Relaxed surfaces of Bi2SF4 (Cmcm)

Miller indices refer to the conventional cell with roughly a = 4.0 Å, b = 26.9 Å, c = 4.0 Å. A slab's termination, or an adsorbate's site, needn't be the most stable one. Unless it was free, the lattice is the bulk crystal's, which may come from another functional.

A (010) slab (4 Bi, 8 F and 2 S atoms), relaxed in r2SCAN+rVV10 with the first 4 atoms held:
14
Lattice="3.9697 0 0 0 4.0046 0 0 0 26.7329" pbc="T T F"
Bi 0.992 2.002 11.578
S 2.977 0 12.386
S 0.992 2.002 14.346
Bi 2.977 0 15.155
F 0.992 0 7.272
F 2.977 2.002 7.301
Bi 2.977 0 8.31
F 0.992 0 9.931
F 2.977 2.002 9.947
F 0.992 0 16.786
F 2.977 2.002 16.802
Bi 0.992 2.002 18.423
F 0.992 0 19.432
F 2.977 2.002 19.461

A (010) slab (8 Bi, 16 F and 4 S atoms), relaxed in r2SCAN+rVV10 with the first 16 atoms held:
28
Lattice="3.9697 0 0 0 4.0046 0 0 0 40.6451" pbc="T T F"
S 2.977 0 12.386
S 0.992 2.002 14.346
Bi 2.977 0 15.155
F 0.992 0 16.745
F 2.977 2.002 16.846
Bi 0.992 2.002 18.424
F 0.992 0 19.349
F 2.977 2.002 19.503
F 0.992 2.002 21.142
F 2.977 0 21.296
Bi 2.977 2.002 22.221
F 0.992 2.002 23.799
F 2.977 0 23.9
Bi 0.992 0 25.491
S 2.977 2.002 26.299
S 0.992 0 28.259
F 0.992 0 7.272
F 2.977 2.002 7.301
Bi 2.977 0 8.31
F 0.992 0 9.931
F 2.977 2.002 9.947
Bi 0.992 2.002 11.578
Bi 2.977 2.002 29.067
F 2.977 0 30.714
F 0.992 2.002 30.698
Bi 0.992 0 32.335
F 0.992 2.002 33.344
F 2.977 0 33.373
